Relaxed structures from a DFT study of interstitial H near the interface of SiO2 on Si(001) (model 2)

They can include metastable forms and reference structures, such as a clean host or a free molecule. Learned potentials proposed many of the starting structures, and made any amorphous part.

A periodic cell (H13O168Si334, net moment 1 μB), relaxed in HSE06:
515
Lattice="12.1738 12.1738 0 -12.1738 12.1738 0 0.0833 -0.0539 29.9199" pbc="T T T"
H -0.06 8.127 0.047
H -3.878 10.853 0.088
H -0.044 20.364 0.09
Si -3.142 7.004 0.247
Si -3.096 19.144 0.227
Si 7.029 10.752 0.551
Si 4.098 5.242 0.671
O 7.852 7.93 0.699
O -4.301 8.077 0.651
Si 4.086 17.441 0.687
Si -6.015 10.537 0.79
Si -11.245 12.572 0.85
Si 1.016 12.596 0.835
O -3.535 17.754 0.928
O -3.672 5.696 1.039
H -8.663 13.483 1.046
Si -2.142 3.051 1.103
O 3.849 6.788 1.072
Si -1.017 7.748 1.099
Si -2.152 15.186 1.091
O 3.872 18.988 1.097
Si -1.009 19.944 1.121
Si 0.011 4.102 1.234
O -10.133 11.429 1.2
O 2.119 11.441 1.173
H 3.531 13.414 1.166
Si -7.266 13.962 1.226
Si -0.007 16.264 1.223
Si -1.141 11.652 1.294
Si 10.9 11.652 1.291
Si 4.918 13.937 1.252
O 2.988 9.093 1.911
Si -4.93 8.838 1.979
Si 7.309 8.847 1.96
O 2.961 21.273 1.957
Si 6.15 12.225 2.233
Si -3.444 16.78 2.243
Si 1.119 2.337 2.311
Si -3.467 4.629 2.26
Si -6.184 12.243 2.333
Si 1.135 14.523 2.304
Si 3.535 7.639 2.427
Si -2.266 13.304 2.448
Si -7.447 15.944 2.386
Si 4.731 15.943 2.383
Si -0.132 6.068 2.482
Si -1.17 9.647 2.474
Si -9.686 10.565 2.511
Si 2.534 10.559 2.482
Si 9.907 13.353 2.494
Si -0.133 18.237 2.477
Si 3.53 19.823 2.458
Si -1.196 21.837 2.499
Si 5.582 7.999 3.516
Si -5.443 16.452 3.541
Si -6.601 7.967 3.561
Si -3.159 9.211 3.609
Si 9.017 9.192 3.642
Si 4.365 11.493 3.64
Si -4.266 12.81 3.613
Si 6.724 16.443 3.565
Si 2.945 3.005 3.693
Si 1.785 6.676 3.717
Si -7.912 11.522 3.737
Si 7.928 12.837 3.654
Si 2.953 15.186 3.692
Si 1.779 18.84 3.724
Si -1.908 5.461 3.841
Si 0.639 10.22 3.838
Si -1.91 17.635 3.834
Si -0.537 1.818 3.889
Si -0.548 13.979 3.855
Si 0.61 22.396 3.865
Si -6.063 6.106 4.942
Si 6.125 6.125 4.905
Si -2.553 7.364 5.038
Si -7.251 9.705 5.049
Si 4.939 9.707 5.032
Si -3.695 10.997 5.023
Si 8.483 10.997 5.035
Si 3.672 13.34 4.982
Si -4.872 14.639 4.974
Si 7.297 14.647 5.008
Si 2.379 4.838 5.059
Si 0.036 12.108 5.123
Si -8.551 13.367 5.051
Si 2.381 17.007 5.069
Si -2.545 19.526 5.057
Si -1.21 3.658 5.173
Si 1.217 8.429 5.18
Si -1.213 15.82 5.154
Si 1.207 20.595 5.186
Si 0.029 24.288 5.151
Si 4.283 5.478 6.311
Si 4.274 17.64 6.337
Si -4.322 6.705 6.415
Si -0.688 7.892 6.431
Si 3.099 9.091 6.411
Si -5.478 10.36 6.416
Si 6.699 10.356 6.419
Si -1.848 11.541 6.402
Si 10.322 11.541 6.421
Si 1.882 12.738 6.414
Si -6.69 14.01 6.358
Si 5.476 14.001 6.363
Si -3.075 15.2 6.419
Si 9.102 15.208 6.437
Si -4.327 18.875 6.413
Si -0.686 20.057 6.446
Si 3.087 21.259 6.425
Si 0.607 4.274 6.499
Si -10.324 12.753 6.467
Si 0.602 16.435 6.49
Si 3.675 7.269 7.748
Si -6.085 12.189 7.742
Si 6.086 12.183 7.746
Si -7.294 15.837 7.721
Si 4.871 15.824 7.733
Si 1.225 2.412 7.803
Si -3.677 4.876 7.771
Si -0.043 6.096 7.818
Si -4.902 8.531 7.775
Si 7.275 8.527 7.776
Si -1.246 9.731 7.779
Si -9.705 10.919 7.786
Si 2.473 10.921 7.771
Si -2.443 13.367 7.759
Si 9.728 13.37 7.773
Si 1.242 14.567 7.773
Si -3.681 17.04 7.762
Si -0.043 18.255 7.821
Si 3.667 19.439 7.762
Si -1.244 21.901 7.79
Si -0.609 1.783 9.137
Si 3.064 3.04 9.12
Si 1.826 6.716 9.118
Si -6.717 7.917 9.136
Si 5.458 7.914 9.134
Si -3.072 9.12 9.126
Si 9.102 9.116 9.13
Si 0.613 10.332 9.109
Si -7.889 11.573 9.121
Si 4.281 11.57 9.12
Si -4.258 12.757 9.11
Si 7.911 12.757 9.115
Si -0.598 13.948 9.115
Si 3.056 15.204 9.122
Si -5.491 16.424 9.128
Si 6.682 16.424 9.129
Si 1.82 18.882 9.127
Si 0.611 22.503 9.123
Si -1.86 5.462 9.159
Si -1.865 17.628 9.155
Si -1.24 3.605 10.472
Si 2.438 4.877 10.453
Si -6.08 6.1 10.476
Si 6.096 6.099 10.475
Si -2.452 7.319 10.489
Si 1.221 8.537 10.501
Si -7.309 9.759 10.488
Si 4.864 9.756 10.485
Si -3.652 10.946 10.487
Si 8.522 10.945 10.489
Si 0.014 12.13 10.505
Si -8.51 13.378 10.492
Si 3.66 13.372 10.493
Si -4.89 14.562 10.461
Si 7.283 14.563 10.465
Si -1.235 15.768 10.459
Si 2.434 17.044 10.457
Si -2.452 19.486 10.489
Si 1.218 20.706 10.508
Si 0.013 24.307 10.513
Si 0.599 4.252 11.782
Si 4.27 5.483 11.811
Si -4.268 6.731 11.848
Si -0.631 7.939 11.847
Si -5.483 10.37 11.836
Si 6.69 10.367 11.833
Si -3.06 15.129 11.806
Si 9.109 15.134 11.813
Si 0.594 16.421 11.782
Si 4.268 17.656 11.81
Si -4.267 18.902 11.849
Si -9.134 9.188 11.86
Si 3.039 9.187 11.859
Si -1.814 11.498 11.863
Si 10.358 11.499 11.868
Si -10.319 12.738 11.87
Si 1.852 12.734 11.869
Si -6.691 13.963 11.862
Si 5.48 13.963 11.86
Si -0.634 20.109 11.851
Si 1.247 2.443 13.126
Si -3.677 4.825 13.083
Si -0.052 6.071 13.12
Si 3.685 7.337 13.13
Si 1.244 14.612 13.125
Si -3.674 16.993 13.08
Si -0.054 18.241 13.122
Si 3.685 19.512 13.13
Si -4.826 8.604 13.209
Si 7.348 8.602 13.207
Si -2.466 13.304 13.198
Si 9.708 13.307 13.201
Si -7.271 15.831 13.164
Si 4.902 15.831 13.161
Si -1.194 9.72 13.315
Si -9.746 10.944 13.342
Si 2.428 10.942 13.34
Si -6.144 12.125 13.258
Si 6.03 12.124 13.253
Si -1.194 21.894 13.316
Si -0.576 1.793 14.432
Si -1.902 5.421 14.449
Si 1.799 6.741 14.365
Si -0.579 13.961 14.43
Si 1.798 18.916 14.363
Si 3.081 3.038 14.481
Si -6.659 7.961 14.497
Si 5.516 7.959 14.495
Si 3.08 15.21 14.477
Si -5.43 16.434 14.515
Si 6.738 16.44 14.513
Si -1.904 17.591 14.45
Si -4.302 12.685 14.585
Si 7.868 12.688 14.582
Si -3.041 9.165 14.689
Si 9.133 9.164 14.688
Si -7.91 11.499 14.743
Si 4.266 11.496 14.737
Si 0.6 10.342 14.757
Si 0.6 22.519 14.758
Si 2.546 4.983 15.666
Si 2.548 17.157 15.661
Si -1.201 3.595 15.758
Si -5.818 6.204 15.793
Si -2.773 7.11 15.846
Si -4.771 14.608 15.836
Si 7.398 14.614 15.83
Si -1.202 15.763 15.756
Si -5.816 18.376 15.789
Si -2.773 19.283 15.846
Si -8.511 13.462 15.945
Si 3.666 13.458 15.937
Si -0.02 0.149 15.999
Si 1.158 8.345 15.962
Si -0.021 12.318 15.996
Si 1.157 20.519 15.963
Si -7.315 9.566 16.105
Si 4.86 9.564 16.101
Si -3.685 10.98 16.143
Si 8.488 10.982 16.136
O -4.305 6.654 16.409
O -4.305 18.828 16.409
Si 0.614 4.482 16.923
Si 0.617 16.651 16.911
Si 4.23 6.034 16.994
Si 4.227 18.208 16.997
Si -0.692 7.281 17.108
Si -0.691 19.449 17.108
Si -2.064 12.441 17.226
Si 10.101 12.453 17.213
Si -6.61 14.161 17.177
Si 5.561 14.164 17.171
Si -2.819 14.765 17.165
Si 9.348 14.774 17.158
Si 3.212 8.214 17.273
Si -10.383 13.102 17.331
Si 1.796 13.094 17.319
Si 3.21 20.39 17.274
Si -5.427 9.963 17.53
Si 6.751 9.96 17.521
O -0.059 5.845 17.561
O -0.056 18.012 17.553
O -6.847 15.518 18.041
O 5.314 15.513 18.041
H -10.007 11.977 18.223
H 2.163 11.97 18.214
O -6.172 13.024 18.24
O 6.013 13.027 18.228
Si 1.47 3.021 18.497
O -0.844 8.052 18.519
Si 1.47 15.183 18.478
O -0.841 20.207 18.526
O -3.05 3.359 18.62
O -3.04 15.53 18.624
Si 4.285 4.411 18.666
Si 4.275 16.582 18.668
O 3.001 8.491 18.883
O 3 20.674 18.884
O 2.909 3.616 18.996
Si -6.15 11.613 19.008
Si 6.026 11.613 18.99
O 2.897 15.791 19.001
O 9.976 10.165 19.119
O -2.22 10.158 19.159
Si -4.888 8.407 19.346
Si 7.283 8.413 19.345
O -3.336 7.867 19.434
Si -1.66 11.655 19.385
Si 10.511 11.669 19.366
O -3.336 20.059 19.433
O -5.911 7.136 19.487
O 6.27 7.136 19.493
Si -1.911 20.821 19.539
Si -1.914 8.636 19.55
O -7.627 11.375 19.637
O 4.539 11.363 19.59
O 0.515 2.982 19.804
O -0.094 11.701 19.846
O 0.489 15.116 19.764
O -0.093 23.913 19.817
O 4.892 4.945 20.064
O 4.887 17.117 20.065
O -5.092 11.701 20.235
O 7.071 11.703 20.227
Si -3.255 15.376 20.225
Si 8.916 15.376 20.221
Si 2.955 8.315 20.493
O -4.264 14.151 20.501
O 7.909 14.15 20.501
Si 2.95 20.49 20.493
Si 5.4 6.362 20.64
H -5.12 9.226 20.556
H 7.045 9.235 20.552
O -2.513 12.238 20.632
O 9.653 12.226 20.622
Si 5.395 18.537 20.634
O -9.827 12.194 20.814
O 2.349 12.195 20.787
O -1.839 2.873 20.909
Si 3.674 11.265 20.945
O -1.84 15.046 20.923
O -3.901 4.494 20.962
O 4.092 7.261 20.991
O 1.463 7.899 20.954
O -1.178 8.642 20.977
Si -8.504 11.262 20.981
Si -4.037 12.637 21.009
Si 8.131 12.632 21.002
O -3.897 16.669 20.965
O 4.085 19.433 20.986
O 1.456 20.079 20.951
O -1.18 20.849 20.968
Si -11.411 12.123 21.149
Si -0.263 2.77 21.192
O -8.919 9.727 21.2
O 3.261 9.731 21.187
Si 0.774 12.115 21.162
Si -0.259 14.934 21.171
Si 0.047 7.909 21.739
Si 0.034 20.094 21.723
O 0.199 1.331 21.756
O 0.206 13.503 21.751
O -0.458 18.564 21.811
O -5.838 5.993 21.909
O -0.436 6.379 21.861
O -5.837 18.158 21.915
O 4.59 11.718 22.187
O 0.087 3.85 22.32
O 0.66 10.997 22.292
O -7.611 11.688 22.251
O 0.126 16.039 22.262
Si -4.805 16.955 22.29
Si 7.372 16.969 22.289
O 0.608 23.156 22.251
H 7.951 12.494 22.448
H -4.22 12.498 22.454
O -5.562 15.581 22.72
O 6.612 15.604 22.74
Si -0.158 17.463 22.937
Si -0.15 5.283 22.996
O 0.145 8.652 23.184
O 0.121 20.825 23.177
Si 0.02 22.405 23.532
O -3.888 5.236 23.558
Si 0.065 10.227 23.56
O -3.903 17.378 23.574
O 1.198 5.733 23.738
Si 4.63 12.179 23.727
O -7.159 13.734 23.747
O 4.99 13.746 23.714
O 1.166 17.94 23.702
O -1.458 10.751 23.772
O 10.683 10.752 23.776
Si -7.541 12.174 23.782
O -1.344 17.472 24.014
O -1.333 5.317 24.082
Si -5.998 14.796 24.068
Si 6.113 14.831 24.073
O 3.181 11.88 24.37
O -8.997 11.944 24.452
Si -2.746 4.817 24.636
O 5.735 11.4 24.593
Si -2.732 16.979 24.627
O -6.444 11.388 24.657
O -2.628 3.205 24.765
O 8.205 10.629 24.77
O -4.771 13.986 24.757
O 7.326 14.062 24.834
O -2.598 15.373 24.79
O 0.928 22.755 24.831
O 6.311 8.879 24.943
O 0.988 10.526 24.868
O -3.941 10.67 24.91
O 3.319 5.094 24.976
O 5.643 6.327 24.982
O -5.813 8.894 25.026
Si -2.399 11.109 25.041
Si 9.713 11.11 25.018
O 5.454 15.93 25.04
O 3.229 17.448 25.048
O 5.619 18.54 24.963
O -6.566 15.889 25.093
Si 1.748 5.327 25.184
O -2.437 12.726 25.225
O 9.643 12.726 25.21
Si 1.638 17.57 25.184
Si 6.724 10.388 25.339
Si -5.437 10.409 25.435
Si -3.304 14.081 25.442
Si 8.826 14.107 25.449
Si 4.814 5.038 25.514
Si -9.819 11 25.462
Si 2.429 10.981 25.471
Si 4.742 17.286 25.496
O 1.028 3.935 25.628
O 0.991 16.133 25.601
O -8.975 9.673 25.82
Si -6.147 7.604 25.917
Si 6.072 7.597 25.878
O 3.306 9.688 25.894
O -3.019 5.497 26.085
O -2.949 17.682 26.072
O 1.453 6.548 26.202
O -1.747 10.183 26.189
O 10.3 10.215 26.226
O 1.192 18.764 26.183
O 2.955 14.687 26.541
O -9.263 14.627 26.598
O 7.422 7.298 26.71
Si 1.36 2.862 26.795
O -4.86 7.233 26.816
O 2.27 11.821 26.84
O 0.51 13.724 26.841
H -8.948 13.756 26.838
Si 1.412 15.09 26.77
O 0.412 1.523 26.87
O -7.392 7.91 26.899
O 4.887 7.9 26.929
O -10.029 11.797 26.861
O 6.661 10.557 26.966
O -3.45 14.35 27.025
O 8.765 14.391 27.034
O 4.787 5.101 27.125
O -5.571 10.569 27.065
O 4.759 17.33 27.11
Si -8.546 8.974 27.222
H 3.65 14.792 27.197
Si -3.924 6.022 27.321
Si 3.762 8.983 27.289
Si -3.857 18.259 27.284
O -0.035 8.436 27.372
Si -0.865 9.826 27.478
O -0.236 20.639 27.485
Si 1.193 7.368 27.566
Si 1.01 19.572 27.571
Si -1.084 22.031 27.574
Si -11.295 12.367 27.7
Si 1.013 12.402 27.663
O 0.022 11.14 27.792
O 7.307 16.962 27.805
O -4.82 17.07 27.805
O 2.344 20.438 27.885
O -0.144 23.318 27.868
O 2.493 8.253 27.962
O -6.485 15.076 28.135
O 5.412 15.087 28.112
O 1.171 15.869 28.148
O 1.112 3.657 28.164
O -7.917 10.075 28.224
Si -6.336 16.677 28.18
Si 5.763 16.675 28.171
O 4.438 10.044 28.318
O -6.842 12.478 28.3
O 5.496 12.465 28.289
Si -6.515 10.881 28.382
Si 5.841 10.87 28.357
O -2.553 12.352 28.422
O 9.303 12.346 28.535
Si -3.243 13.813 28.52
O -2.989 18.828 28.533
O -3.053 6.581 28.572
Si 8.87 13.904 28.553
O 0.943 6.247 28.718
O -1.925 9.739 28.706
O 0.853 18.437 28.728
O -2.198 21.974 28.767
Si -6.247 13.788 29.07
Si 5.854 13.842 29.066
O -10.903 12.865 29.189
O 1.344 12.893 29.174
Si 1.31 4.759 29.305
O -4.65 13.595 29.279
O 7.447 13.986 29.305
Si 1.282 16.963 29.308
O -2.325 2.678 29.416
O -2.403 14.869 29.408
Si -2.43 11.1 29.468
Si 9.389 11.104 29.609
O -6.692 17.294 29.623
O 5.455 17.306 29.615
O 2.87 4.698 29.776
O 2.839 16.941 29.797
